Relaxed structures: Fm-3m NaF(100) on I4/mmm Cs2HgO2(001)

9 cells of NaF(100) on 5 of Cs2HgO2(001), with [01-1] along [2-10]; the film is strained by +1.1% and +1.1% in the plane and −0.1% along its normal. The learned potential PET-MAD placed the film on the substrate, for up to three pairs of terminations. DFT then relaxed up to 6 Å on each side of the interface, with the rest of the substrate held and the rest of the film rigid, and the same atoms of each slab alone.

The interface (30 Cs, 72 F, 15 Hg, 72 Na and 30 O atoms), relaxed in r2SCAN+rVV10:
219
Lattice="4.3577 8.7154 0 -8.7154 4.3577 0 0 0 51.84" pbc="T T F"
Cs -2.174 2.185 6.643
Cs -6.531 6.543 6.643
Cs -2.174 6.543 6.643
Cs 2.184 6.543 6.643
Cs -2.174 10.9 6.643
O -8.707 4.367 7.202
O -4.349 4.367 7.202
O 0.009 4.367 7.202
O -4.349 8.725 7.202
O 0.009 8.724 7.202
Hg -8.711 4.362 9.167
Hg -4.354 4.362 9.167
Hg 0.004 4.362 9.167
Hg -4.354 8.72 9.167
Hg 0.004 8.72 9.167
O 0 0 11.135
O -4.358 4.358 11.135
O 0 4.358 11.135
O -4.358 8.715 11.135
O 0 8.715 11.135
Cs -2.179 2.179 11.548
Cs -6.537 6.536 11.548
Cs -2.179 6.537 11.548
Cs 2.179 6.537 11.548
Cs -2.179 10.894 11.548
Cs 0 0 14.044
Cs -4.358 4.358 14.044
Cs 0 4.358 14.044
Cs -4.358 8.715 14.044
Cs 0 8.715 14.044
O -2.179 2.179 14.457
O -6.537 6.536 14.457
O -2.179 6.537 14.457
O 2.179 6.537 14.457
O -2.179 10.894 14.457
Hg -2.179 2.179 16.441
Hg -6.537 6.536 16.441
Hg -2.179 6.537 16.441
Hg 2.179 6.537 16.441
Hg -2.179 10.894 16.441
O -2.179 2.179 18.424
O -6.537 6.536 18.424
O -2.179 6.537 18.424
O 2.179 6.537 18.424
O -2.179 10.894 18.424
Cs 0 0 18.838
Cs -4.358 4.358 18.838
Cs 0 4.358 18.838
Cs -4.358 8.715 18.838
Cs 0 8.715 18.838
Cs -2.179 2.179 21.334
Cs -6.537 6.536 21.334
Cs -2.179 6.537 21.334
Cs 2.179 6.537 21.334
Cs -2.179 10.894 21.334
O 0.007 4.358 21.703
O -0.008 8.716 21.74
O 0.001 0.008 21.822
O -4.353 4.348 21.796
O -4.362 8.717 21.753
Hg -0.016 4.344 23.67
Hg -4.35 8.705 23.721
Hg 0.019 8.73 23.708
Hg -4.375 4.382 23.765
Hg 4.34 8.695 23.791
O -0.037 4.337 25.629
O -4.391 4.417 25.732
O -4.339 8.694 25.685
O 0.044 8.737 25.67
O 4.322 8.664 25.76
Cs -2.181 2.189 26.147
Cs -2.159 6.528 26.086
Cs 2.134 6.523 26.094
Cs -6.532 6.563 26.141
Cs -2.2 10.872 26.15
Na -4.685 5.091 29.011
Na 4.034 8.103 28.967
F -1.119 1.547 29.116
F -6.866 4.428 29.125
F -2.519 5.897 29.096
F -5.473 7.288 29.115
F 1.84 7.3 29.094
Na -3.312 8.091 29.109
Na 1.047 9.458 29.131
F -3.968 10.273 29.132
Na 1.053 2.242 29.243
F -3.958 2.926 29.15
Na -1.784 3.733 29.198
F 0.394 4.431 29.218
Na -0.337 6.606 29.187
F -1.129 8.775 29.178
Na -6.136 9.471 29.198
Na -1.782 10.967 29.299
Na -1.101 1.505 31.424
Na -3.972 2.967 31.441
F -1.804 3.704 31.445
Na -6.89 4.427 31.427
F -4.705 5.135 31.392
F 2.562 5.139 31.443
Na -2.546 5.887 31.415
F -0.351 6.603 31.44
Na -5.437 7.301 31.424
Na 1.845 7.326 31.413
F -3.279 8.061 31.413
F 4.008 8.066 31.386
F 1.086 9.49 31.421
Na -3.992 10.252 31.431
F 1.086 2.239 31.462
Na 0.377 4.428 31.474
Na -1.096 8.768 31.454
F -1.802 10.961 31.487
F -1.088 1.514 33.712
Na 1.093 2.239 33.73
F -3.983 2.967 33.719
Na -1.808 3.697 33.725
F -6.892 4.423 33.715
F 0.372 4.423 33.731
Na -4.713 5.144 33.709
Na 2.554 5.145 33.724
F -2.538 5.878 33.706
Na -0.355 6.601 33.724
F -5.44 7.319 33.712
F 1.828 7.325 33.706
Na -3.268 8.055 33.715
Na 4.003 8.056 33.706
F -1.087 8.775 33.724
Na 1.094 9.5 33.717
F -3.989 10.235 33.716
Na -1.808 10.959 33.738
Na -1.083 1.516 36
F 1.096 2.242 36
Na -3.988 2.968 36
F -1.809 3.694 36
Na -6.893 4.421 36
Na 0.37 4.421 36
F -4.714 5.147 36
F 2.549 5.147 36
Na -2.535 5.873 36
F -0.356 6.599 36
Na -5.44 7.326 36
Na 1.822 7.326 36
F -3.262 8.052 36
F 4.001 8.052 36
Na -1.083 8.778 36
F 1.096 9.505 36
Na -3.988 10.231 36
F -1.809 10.957 36
F -1.083 1.516 38.27
Na 1.096 2.242 38.27
F -3.988 2.968 38.27
Na -1.809 3.694 38.27
F -6.893 4.421 38.27
F 0.37 4.421 38.27
Na -4.714 5.147 38.27
Na 2.549 5.147 38.27
F -2.535 5.873 38.27
Na -0.356 6.599 38.27
F -5.44 7.326 38.27
F 1.822 7.326 38.27
Na -3.262 8.052 38.27
Na 4.001 8.052 38.27
F -1.083 8.778 38.27
Na 1.096 9.505 38.27
F -3.988 10.231 38.27
Na -1.809 10.957 38.27
Na -1.083 1.516 40.541
F 1.096 2.242 40.541
Na -3.988 2.968 40.541
F -1.809 3.694 40.541
Na -6.893 4.421 40.541
Na 0.37 4.421 40.541
F -4.714 5.147 40.541
F 2.549 5.147 40.541
Na -2.535 5.873 40.541
F -0.356 6.599 40.541
Na -5.44 7.326 40.541
Na 1.822 7.326 40.541
F -3.262 8.052 40.541
F 4.001 8.052 40.541
Na -1.083 8.778 40.541
F 1.096 9.505 40.541
Na -3.988 10.231 40.541
F -1.809 10.957 40.541
F -1.077 1.519 42.822
Na 1.102 2.245 42.828
F -3.982 2.972 42.822
Na -1.803 3.698 42.828
F -6.887 4.425 42.822
F 0.376 4.425 42.822
Na -4.709 5.151 42.828
Na 2.554 5.151 42.828
F -2.529 5.877 42.822
Na -0.351 6.603 42.828
F -5.434 7.33 42.822
F 1.828 7.33 42.822
Na -3.256 8.056 42.828
Na 4.007 8.056 42.828
F -1.077 8.782 42.822
Na 1.102 9.508 42.828
F -3.982 10.235 42.822
Na -1.804 10.961 42.828
Na -1.084 1.514 45.096
F 1.096 2.241 45.128
Na -3.989 2.967 45.096
F -1.809 3.694 45.128
Na -6.894 4.419 45.096
Na 0.369 4.419 45.096
F -4.714 5.146 45.128
F 2.549 5.146 45.128
Na -2.536 5.872 45.096
F -0.356 6.599 45.128
Na -5.441 7.324 45.096
Na 1.822 7.324 45.096
F -3.262 8.051 45.128
F 4.001 8.051 45.128
Na -1.084 8.777 45.096
F 1.096 9.504 45.128
Na -3.989 10.229 45.096
F -1.809 10.957 45.128

The strained slab of Fm-3m NaF(100) alone (72 F and 72 Na atoms), relaxed in r2SCAN+rVV10:
144
Lattice="4.3577 8.7154 0 -8.7154 4.3577 0 0 0 30.24" pbc="T T F"
F -1.089 1.515 7.12
F -3.993 2.966 7.121
F -6.898 4.415 7.12
F 0.365 4.418 7.122
F -2.541 5.871 7.122
F -5.445 7.323 7.121
F 1.817 7.323 7.12
F -1.088 8.775 7.121
F -3.994 10.228 7.122
Na 1.089 2.241 7.153
Na -1.815 3.691 7.152
Na -4.721 5.143 7.154
Na 2.542 5.144 7.153
Na -0.362 6.596 7.153
Na -3.268 8.048 7.153
Na 3.995 8.048 7.152
Na 1.089 9.503 7.152
Na -1.818 10.952 7.155
Na -1.087 1.513 9.423
F 1.091 2.241 9.43
Na -3.994 2.966 9.424
F -1.815 3.693 9.431
Na -6.898 4.42 9.422
Na 0.363 4.419 9.427
F -4.72 5.146 9.429
F 2.544 5.143 9.429
Na -2.541 5.871 9.422
F -0.362 6.598 9.429
Na -5.446 7.325 9.423
Na 1.815 7.324 9.422
F -3.266 8.052 9.431
F 3.996 8.051 9.428
Na -1.087 8.776 9.423
F 1.09 9.502 9.428
Na -3.995 10.227 9.425
F -1.814 10.955 9.43
F -1.087 1.516 11.711
Na 1.094 2.242 11.711
F -3.99 2.969 11.711
Na -1.81 3.695 11.71
F -6.896 4.422 11.711
F 0.367 4.423 11.709
Na -4.716 5.148 11.712
Na 2.548 5.146 11.711
F -2.538 5.874 11.711
Na -0.358 6.601 11.712
F -5.442 7.327 11.71
F 1.821 7.326 11.71
Na -3.263 8.053 11.713
Na 3.998 8.052 11.711
F -1.085 8.779 11.712
Na 1.093 9.506 11.711
F -3.989 10.232 11.713
Na -1.811 10.958 11.712
Na -1.083 1.517 13.992
F 1.096 2.243 13.992
Na -3.988 2.97 13.992
F -1.809 3.696 13.992
Na -6.893 4.422 13.992
Na 0.37 4.422 13.992
F -4.714 5.148 13.992
F 2.549 5.148 13.992
Na -2.535 5.875 13.992
F -0.356 6.601 13.992
Na -5.44 7.327 13.992
Na 1.823 7.327 13.992
F -3.261 8.053 13.992
F 4.001 8.053 13.992
Na -1.083 8.78 13.992
F 1.096 9.506 13.992
Na -3.988 10.232 13.992
F -1.809 10.959 13.992
F -1.083 1.517 16.263
Na 1.096 2.243 16.263
F -3.988 2.97 16.263
Na -1.809 3.696 16.263
F -6.893 4.422 16.263
F 0.37 4.422 16.263
Na -4.714 5.148 16.263
Na 2.549 5.148 16.263
F -2.535 5.875 16.263
Na -0.356 6.601 16.263
F -5.44 7.327 16.263
F 1.823 7.327 16.263
Na -3.261 8.053 16.263
Na 4.001 8.053 16.263
F -1.083 8.78 16.263
Na 1.096 9.506 16.263
F -3.988 10.232 16.263
Na -1.809 10.959 16.263
Na -1.083 1.517 18.533
F 1.096 2.243 18.533
Na -3.988 2.97 18.533
F -1.809 3.696 18.533
Na -6.893 4.422 18.533
Na 0.37 4.422 18.533
F -4.714 5.148 18.533
F 2.549 5.148 18.533
Na -2.535 5.875 18.533
F -0.356 6.601 18.533
Na -5.44 7.327 18.533
Na 1.823 7.327 18.533
F -3.261 8.053 18.533
F 4.001 8.053 18.533
Na -1.083 8.78 18.533
F 1.096 9.506 18.533
Na -3.988 10.232 18.533
F -1.809 10.959 18.533
F -1.077 1.521 20.814
Na 1.102 2.247 20.82
F -3.982 2.973 20.814
Na -1.803 3.7 20.82
F -6.887 4.426 20.814
F 0.376 4.426 20.814
Na -4.709 5.152 20.82
Na 2.554 5.152 20.82
F -2.529 5.879 20.814
Na -0.351 6.605 20.82
F -5.434 7.331 20.814
F 1.829 7.331 20.814
Na -3.256 8.057 20.82
Na 4.007 8.057 20.82
F -1.077 8.784 20.814
Na 1.102 9.51 20.82
F -3.982 10.236 20.814
Na -1.803 10.962 20.82
Na -1.083 1.516 23.088
F 1.096 2.243 23.12
Na -3.989 2.968 23.088
F -1.809 3.695 23.12
Na -6.894 4.421 23.088
Na 0.369 4.421 23.088
F -4.714 5.148 23.12
F 2.549 5.148 23.12
Na -2.536 5.873 23.088
F -0.356 6.6 23.12
Na -5.441 7.326 23.088
Na 1.822 7.326 23.088
F -3.261 8.053 23.12
F 4.001 8.053 23.12
Na -1.083 8.778 23.088
F 1.096 9.505 23.12
Na -3.989 10.231 23.088
F -1.809 10.958 23.12
